Relaxed surfaces of MgGeN2 (Pna21)

Miller indices refer to the conventional cell with roughly a = 5.5 Å, b = 6.6 Å, c = 5.2 Å. A slab's termination, or an adsorbate's site, needn't be the most stable one. Unless it was free, the lattice is the bulk crystal's, which may come from another functional.

A (100) slab (8 Ge, 8 Mg and 16 N atoms), relaxed in r2SCAN:
32
Lattice="5.1707 0 0 0 6.6065 0 0 0 23.6721" pbc="T T F"
N 4.658 2.388 7.169
Mg 2.67 2.476 7.265
N 4.461 5.884 7.505
Ge 2.721 5.819 7.683
N 1.86 0.738 8.026
Ge 5.141 0.928 8.05
Mg 5.16 4.066 8.107
N 2.066 4.228 8.263
N 4.689 0.932 9.929
Mg 2.588 0.84 10.05
N 4.478 3.991 10.143
Ge 2.632 4.1 10.1
N 1.884 2.59 10.818
Ge 0.021 2.448 10.866
Mg 5.166 5.78 10.886
N 2.095 5.645 10.993
N 4.68 2.342 12.679
Mg 2.581 2.476 12.786
Ge 2.606 5.751 12.806
N 4.47 5.894 12.854
N 1.893 0.687 13.53
Ge 0.047 0.796 13.572
Mg 0.003 4.143 13.622
N 2.104 4.235 13.743
N 4.652 0.924 15.409
Mg 2.574 0.763 15.565
N 4.446 4.041 15.646
Ge 2.555 4.231 15.622
Ge 0.136 2.515 15.989
N 1.876 2.581 16.167
Mg 0.085 5.779 16.407
N 2.073 5.691 16.503

A (120) slab (16 Ge, 16 Mg and 32 N atoms), relaxed in r2SCAN:
64
Lattice="5.1707 0 0 0 12.827 0 0 0 24.0999" pbc="T T F"
N 1.912 11.011 7.148
N 2.037 1.608 7.289
Mg 0.061 1.43 7.437
N 1.899 7.688 7.443
Mg 0.062 4.614 7.452
N 2.063 4.656 7.527
Ge 0.27 11.01 7.621
Ge 0.174 7.82 7.683
N 4.64 9.413 8.143
Mg 2.572 12.689 8.092
N 4.459 6.359 8.209
Mg 2.608 9.447 8.173
Ge 2.556 3.008 8.258
Ge 2.579 6.197 8.294
N 4.629 12.476 8.334
N 4.447 3.052 8.449
N 1.876 2.947 10.036
Ge 0.035 2.919 10.148
N 2.095 6.32 10.121
Mg 5.165 6.133 10.239
N 1.879 12.426 10.162
Ge 0.029 12.571 10.159
Mg 0.002 9.41 10.255
N 2.096 9.402 10.286
N 4.653 1.321 10.96
Mg 2.557 1.327 11.081
Mg 2.569 4.52 11.091
Ge 2.614 7.806 11.111
Ge 2.601 11.02 11.105
N 4.463 11.135 11.057
N 4.655 4.385 11.193
N 4.477 7.781 11.278
N 1.891 7.666 12.822
N 2.069 11.061 12.907
Mg 5.142 1.293 13.019
N 1.877 4.312 13.043
Ge 0.016 4.427 12.995
Ge 0.028 7.64 12.989
Mg 5.154 10.926 13.009
N 2.068 1.298 13.14
Mg 2.587 6.037 13.845
N 4.681 6.044 13.814
Ge 2.615 2.875 13.941
N 4.465 3.02 13.938
Mg 2.579 9.313 13.861
N 4.68 9.127 13.979
Ge 2.62 12.527 13.952
N 4.461 12.499 14.064
N 1.861 12.394 15.651
N 2.044 2.97 15.766
Ge 5.164 9.249 15.806
Ge 5.142 12.438 15.842
Mg 0.023 6 15.927
N 1.873 9.087 15.891
Mg 5.158 2.758 16.008
N 2.055 6.033 15.957
Ge 2.76 7.626 16.417
Ge 2.855 4.436 16.479
Mg 2.647 10.832 16.647
N 4.648 10.79 16.573
Mg 2.646 1.189 16.663
N 4.484 7.758 16.656
N 4.623 1.011 16.811
N 4.498 4.435 16.952

A (110) slab (12 Ge, 12 Mg and 24 N atoms), relaxed in r2SCAN with the first 16 atoms held:
48
Lattice="5.1707 0 0 0 8.5946 0 0 0 26.3005" pbc="T T F"
Mg 5.167 3.188 11.386
N 2.095 3.139 11.539
Ge 2.622 1.358 11.776
N 4.481 1.308 11.915
N 1.895 6.026 12.421
Ge 0.036 6.172 12.398
Ge 2.622 4.377 12.839
N 4.481 4.523 12.816
N 1.895 0.646 13.322
Ge 0.036 0.597 13.461
N 4.681 7.41 13.698
Mg 2.581 7.361 13.851
N 2.095 3.82 14.548
Mg 5.167 3.66 14.569
N 4.681 1.651 14.915
Mg 2.581 1.81 14.894
Mg 0.057 8.232 7.225
N 2.063 8.224 7.274
N 4.464 6.438 7.697
Ge 2.715 6.659 7.84
N 1.875 2.526 8.242
Ge 0.081 2.67 8.212
N 4.465 1.01 8.513
Ge 2.6 0.903 8.566
N 1.883 5.713 9.104
Ge 0.02 5.677 9.227
N 4.67 3.919 9.471
Mg 2.589 3.834 9.615
N 2.111 0.302 10.283
Mg 5.169 0.162 10.356
N 4.685 6.739 10.661
Mg 2.592 6.918 10.753
N 2.098 6.676 15.729
Mg 5.166 6.726 15.657
Ge 2.627 4.905 16.01
N 4.48 4.838 16.094
N 1.885 0.969 16.635
Ge 0.026 1.131 16.677
Ge 2.598 7.902 17.12
N 4.468 8.074 17.057
N 1.883 4.186 17.567
Ge 5.168 4.154 17.729
Mg 2.629 2.33 17.946
N 4.644 2.385 17.891
Mg 0.054 7.167 18.754
N 2.064 7.37 18.761
Mg 2.632 5.478 19.02
N 4.635 5.254 19.073

A (210) slab (20 Ge, 20 Mg and 40 N atoms), relaxed in r2SCAN with the first 27 atoms held:
80
Lattice="5.1707 0 0 0 14.311 0 0 0 26.4872" pbc="T T F"
Ge 0.036 6.661 11.084
Ge 2.622 10.456 11.605
N 4.481 10.603 11.626
N 1.895 12.155 11.693
Ge 0.036 12.302 11.714
Ge 2.622 1.786 12.236
N 4.481 1.697 12.354
Mg 5.167 3.65 12.404
N 2.095 3.558 12.535
N 4.681 7.239 12.783
Mg 2.581 7.398 12.811
Mg 5.167 9.261 13.046
N 2.095 9.42 13.074
N 4.681 13.101 13.322
N 1.895 0.65 13.503
Mg 2.581 13.008 13.453
Ge 0.036 0.562 13.621
Ge 2.622 4.356 14.143
N 4.481 4.503 14.164
N 1.895 6.056 14.231
Ge 0.036 6.202 14.252
Ge 2.622 9.997 14.773
N 4.481 9.909 14.892
Mg 5.167 11.862 14.941
N 2.095 11.769 15.073
N 4.681 1.139 15.321
Mg 2.581 1.298 15.349
Mg 0.024 1.493 7.417
N 4.444 13.938 7.351
N 2.034 1.437 7.488
Ge 2.693 14.081 7.518
N 4.652 5.196 7.721
Mg 2.643 5.415 7.79
Mg 0.056 7.097 8.018
N 2.068 7.355 8.015
N 4.629 10.937 8.309
Mg 2.622 10.808 8.39
N 1.858 12.753 8.389
Ge 5.138 12.634 8.516
Ge 2.614 2.316 9.052
N 4.469 2.429 9.067
N 1.879 3.989 9.117
Ge 0 4.177 9.113
Ge 2.596 7.863 9.668
N 4.469 7.802 9.834
Mg 5.168 9.742 9.837
N 2.083 9.646 10.027
N 4.699 13.358 10.253
Mg 2.582 13.479 10.305
Mg 5.162 1.065 10.483
N 2.103 1.232 10.53
N 4.685 4.881 10.824
Mg 2.579 4.82 10.891
N 1.89 6.753 11.017
Mg 0.01 3.149 15.496
N 2.101 3.328 15.645
Mg 2.6 6.94 15.932
N 4.7 6.995 15.903
Ge 0.056 8.79 16.15
N 1.911 8.867 16.087
Ge 2.582 12.507 16.745
N 4.463 12.7 16.713
Ge 0.039 0.048 16.764
N 1.889 14.267 16.767
Ge 2.635 3.859 17.339
N 4.493 3.819 17.44
Mg 0.039 5.746 17.502
N 2.106 5.633 17.627
N 4.671 9.406 17.882
Mg 2.579 9.668 17.962
Mg 0.084 11.424 18.094
N 2.084 11.585 18.205
N 4.644 0.866 18.397
Ge 0.146 2.509 18.353
Mg 2.625 0.761 18.467
N 1.898 2.679 18.558
Ge 2.737 6.694 18.949
N 4.482 6.621 19.228
N 1.868 8.189 19.29
Ge 0.06 8.3 19.257

A (110) slab (24 Ge, 24 Mg and 48 N atoms), relaxed in r2SCAN:
96
Lattice="5.1707 0 0 0 17.1892 0 0 0 27.3637" pbc="T T F"
N 2.032 0.206 7.151
Mg 0.049 17.1 7.239
N 4.636 15.194 7.496
Mg 2.64 15.516 7.523
Mg 0.064 3.021 8.286
Mg 0.024 11.862 8.266
N 2.068 3.065 8.357
N 2.042 11.753 8.385
Ge 2.561 1.24 8.51
N 4.447 1.234 8.711
N 4.476 9.987 8.771
Ge 2.721 10.202 8.9
Ge 5.154 14.787 9.158
N 1.902 5.992 9.3
N 1.864 14.617 9.258
Ge 0.168 6.037 9.549
Ge 2.579 4.277 9.581
N 4.464 4.481 9.556
Ge 2.618 13.034 9.689
N 4.463 13.097 9.684
N 1.875 0.642 10.185
N 1.904 9.215 10.169
Ge 0.027 0.551 10.279
Ge 0.046 9.211 10.271
N 4.683 7.424 10.518
Mg 2.617 7.338 10.635
N 4.665 15.973 10.569
Mg 2.561 15.963 10.68
Mg 5.17 3.59 11.412
N 2.102 3.821 11.357
Mg 5.17 12.283 11.419
N 2.098 12.404 11.408
N 4.661 1.635 11.738
Mg 2.572 1.779 11.705
N 4.694 10.226 11.749
Mg 2.595 10.433 11.793
Mg 0.019 6.706 12.485
Mg 5.157 15.302 12.453
N 2.111 6.675 12.575
N 2.086 15.235 12.625
Ge 2.626 4.864 12.802
N 4.49 4.837 12.936
Ge 2.62 13.476 12.862
N 4.481 13.398 13.011
Ge 0.024 1.086 13.447
N 1.882 0.949 13.481
N 1.904 9.538 13.493
Ge 0.048 9.694 13.472
Ge 2.633 7.888 13.892
N 4.49 8.043 13.871
Ge 2.61 16.495 13.917
N 4.468 16.633 13.883
N 1.895 4.184 14.353
N 1.904 12.745 14.428
Ge 0.035 4.106 14.502
Ge 0.041 12.718 14.562
N 4.672 2.347 14.738
N 4.697 10.907 14.788
Mg 2.571 2.28 14.911
Mg 2.604 10.875 14.878
Mg 0.01 7.148 15.571
N 2.109 7.355 15.615
N 2.076 15.947 15.625
Mg 5.158 15.803 15.659
Mg 2.584 5.299 15.944
N 4.683 5.177 15.955
N 4.688 13.761 16.006
Mg 2.585 13.992 15.951
Mg 5.146 1.619 16.684
Mg 0.031 10.244 16.729
N 2.08 1.609 16.795
N 2.098 10.158 16.846
Ge 2.631 8.371 17.093
Ge 2.613 17.031 17.085
N 4.489 8.366 17.195
N 4.46 16.939 17.178
Ge 0.032 4.548 17.675
N 1.878 4.485 17.68
Ge 2.754 11.545 17.815
N 1.879 13.101 17.808
Ge 5.165 13.305 17.782
N 4.45 2.965 18.105
N 4.488 11.589 18.064
Ge 2.568 2.794 18.206
Ge 0.135 7.38 18.464
N 1.891 7.595 18.593
N 1.862 16.347 18.652
Ge 5.146 16.341 18.854
N 4.627 5.829 18.979
N 4.654 14.516 19.006
Mg 2.61 5.719 19.098
Mg 2.649 14.561 19.078
Mg 0.055 2.066 19.841
N 2.051 2.388 19.867
Mg 2.635 0.482 20.125
N 4.617 0.187 20.212

A (210) slab (40 Ge, 40 Mg and 80 N atoms), relaxed in r2SCAN:
160
Lattice="5.1707 0 0 0 28.6219 0 0 0 27.1174" pbc="T T F"
N 4.493 0.312 7.107
N 1.924 1.883 7.19
Ge 2.735 0.304 7.396
Ge 0.17 1.828 7.487
N 4.492 5.872 7.906
Mg 0.041 7.821 8.018
N 4.422 19.926 8
Ge 2.739 6.054 8.115
N 2.057 7.684 8.093
Mg 0.017 21.771 8.052
N 2.028 21.751 8.105
Ge 2.674 20.069 8.17
N 4.679 25.489 8.237
Mg 2.683 25.567 8.337
N 4.654 11.325 8.358
Mg 2.652 11.613 8.467
Mg 0.009 27.378 8.458
N 2.101 27.661 8.481
Mg 0.05 13.248 8.711
N 2.058 13.525 8.712
N 4.711 2.886 8.79
Mg 2.635 2.814 8.965
N 1.917 4.716 9.003
N 4.608 16.932 8.977
Ge 0.061 4.691 9.114
Mg 2.6 16.795 9.053
N 1.835 18.762 9.059
Ge 5.11 18.619 9.178
Ge 2.63 8.523 9.722
N 4.476 8.583 9.73
Ge 2.605 22.62 9.671
N 4.462 22.766 9.673
N 1.878 24.316 9.711
Ge 0.002 24.497 9.667
N 1.876 10.161 9.807
Ge 5.161 10.368 9.775
N 4.506 28.2 10.299
Ge 2.66 28.274 10.281
Ge 2.57 13.972 10.375
Mg 0.034 1.498 10.487
N 2.133 1.456 10.474
N 4.445 13.899 10.565
Mg 5.137 15.842 10.568
N 4.698 5.182 10.816
N 2.05 15.736 10.771
N 4.678 19.403 10.907
Mg 2.602 5.375 10.964
Mg 2.56 19.505 10.972
Mg 0.001 7.256 11.138
Mg 5.147 21.412 11.129
N 2.09 21.578 11.147
N 2.106 7.384 11.158
N 4.685 25.271 11.345
N 4.672 10.997 11.513
Mg 2.579 25.153 11.487
N 1.897 27.144 11.471
Mg 2.573 10.961 11.593
Ge 0.023 27.023 11.618
N 1.87 12.862 11.748
Ge 0.023 12.777 11.8
N 4.484 2.41 12.14
Ge 2.627 2.24 12.156
N 1.902 3.948 12.226
Ge 0.046 4.098 12.286
Ge 2.607 16.549 12.323
N 4.458 16.697 12.391
N 1.871 18.24 12.424
Ge 0.011 18.4 12.396
Ge 2.61 22.176 12.85
Ge 2.625 7.913 12.885
N 4.485 7.819 13.009
N 4.469 22.095 12.97
Mg 5.16 24.042 12.973
Mg 5.167 9.785 13.064
N 2.083 23.95 13.106
N 2.092 9.667 13.237
N 4.677 27.655 13.277
Mg 2.584 27.794 13.366
Mg 2.578 13.521 13.514
Mg 5.163 1.026 13.603
N 2.081 1.202 13.567
N 4.667 13.345 13.55
Mg 5.17 15.374 13.751
N 2.091 15.513 13.84
N 4.677 4.88 13.88
N 4.668 19.219 14.012
Mg 2.582 4.762 14.053
N 1.9 6.728 14.108
Mg 2.575 19.127 14.145
N 1.884 21.074 14.147
Ge 0.04 6.633 14.232
Ge 0.025 20.992 14.267
Ge 2.596 24.768 14.722
N 4.457 24.928 14.694
N 1.873 26.471 14.727
Ge 2.631 10.449 14.831
Ge 0.021 26.62 14.794
N 4.487 10.599 14.892
N 1.899 12.136 14.978
Ge 0.042 12.307 14.962
Ge 2.608 1.77 15.318
N 4.455 1.684 15.369
Mg 5.158 3.586 15.525
Ge 2.609 16.146 15.499
N 2.086 3.549 15.604
N 4.483 16.024 15.646
Mg 5.164 18.016 15.63
N 2.1 17.897 15.773
N 4.692 7.163 15.959
Mg 2.587 7.291 15.979
N 4.675 21.591 15.97
Mg 2.562 21.757 15.988
Mg 5.145 23.664 16.146
Mg 0.016 9.172 16.153
N 2.093 23.766 16.21
N 2.113 9.364 16.301
N 4.636 27.433 16.346
Mg 2.552 27.327 16.549
N 1.859 0.648 16.552
Mg 2.619 13.048 16.631
N 4.719 13.091 16.643
Ge 5.156 0.575 16.743
Ge 0.075 14.894 16.836
N 1.921 14.969 16.818
Ge 2.576 4.179 17.342
N 4.461 4.386 17.311
Ge 0.045 6.024 17.396
N 1.891 5.963 17.387
N 4.463 18.853 17.406
N 1.877 20.403 17.444
Ge 0.019 20.548 17.447
Ge 2.588 18.672 17.451
Ge 2.524 24.549 17.939
Ge 2.647 9.856 18.004
N 4.502 9.831 18.115
N 4.42 24.407 18.059
N 2.022 26.236 18.14
Mg 0.014 26.374 18.064
Mg 0.049 11.733 18.152
N 2.126 11.66 18.328
N 4.644 1.022 18.405
Mg 2.635 1.299 18.406
N 4.686 15.507 18.636
Mg 0.067 2.934 18.65
Mg 2.595 15.791 18.659
N 2.069 3.222 18.759
Mg 0.097 17.601 18.78
N 2.093 17.679 18.88
Ge 0.089 23.1 18.947
N 4.642 6.863 19.025
Ge 0.154 8.492 19.002
N 4.614 21.417 19.012
Mg 2.626 6.726 19.099
Mg 2.602 21.397 19.065
N 1.837 23.243 19.118
N 1.907 8.674 19.211
Ge 2.756 12.718 19.63
Ge 0.15 14.243 19.721
N 4.51 12.664 19.927
N 1.908 14.234 20.01
